Relaxed crystal structures

Pb3GeI8 (R-3m), relaxed in r2SCAN+rVV10:
{"group": "R-3m", "cell": {"a": 4.458, "c": 84.641}, "sites": [["Pb", "3a", 0, 0, 0], ["Pb", "6c", 0, 0, 0.4185], ["Ge", "3b", 0, 0, 0.5], ["I", "6c", 0, 0, 0.0623], ["I", "6c", 0, 0, 0.1472], ["I", "6c", 0, 0, 0.2252], ["I", "6c", 0, 0, 0.3104]]}

PbGe(BO3)2 (R-3), relaxed in r2SCAN+rVV10:
{"group": "R-3", "cell": {"a": 4.795, "c": 16.447}, "sites": [["Pb", "3a", 0, 0, 0], ["Ge", "3b", 0, 0, 0.5], ["B", "6c", 0, 0, 0.2288], ["O", "18f", 0.0199, 0.4187, 0.9001]]}

Rb2Pb2Ge2O7 (P-3m1), relaxed in r2SCAN+rVV10:
{"group": "P-3m1", "cell": {"a": 5.827, "c": 8.006}, "sites": [["Rb", "2d", "1/3", "2/3", 0.4115], ["Pb", "2d", "1/3", "2/3", 0.8839], ["Ge", "2c", 0, 0, 0.2217], ["O", "1a", 0, 0, 0], ["O", "6i", 0.1643, 0.8357, 0.7115]]}

PbGe3Se4 (Pm), relaxed in r2SCAN:
{"group": "Pm", "cell": {"a": 4.648, "b": 3.915, "c": 11.355, "beta": 90.09}, "sites": [["Pb", "1a", 0, 0, 0], ["Ge", "1a", 0.2572, 0, 0.5059], ["Ge", "1b", 0.5266, 0.5, 0.2608], ["Ge", "1b", 0.7638, 0.5, 0.748], ["Se", "1a", 0.4061, 0, 0.7283], ["Se", "1a", 0.8894, 0, 0.2496], ["Se", "1b", 0.4354, 0.5, 0.0407], ["Se", "1b", 0.8983, 0.5, 0.5337]]}

PbGe2I6 (P-31m), relaxed in r2SCAN+rVV10:
{"group": "P-31m", "cell": {"a": 7.517, "c": 6.991}, "sites": [["Pb", "1a", 0, 0, 0], ["Ge", "2c", "1/3", "2/3", 0], ["I", "6k", 0.3541, 0, 0.2558]]}
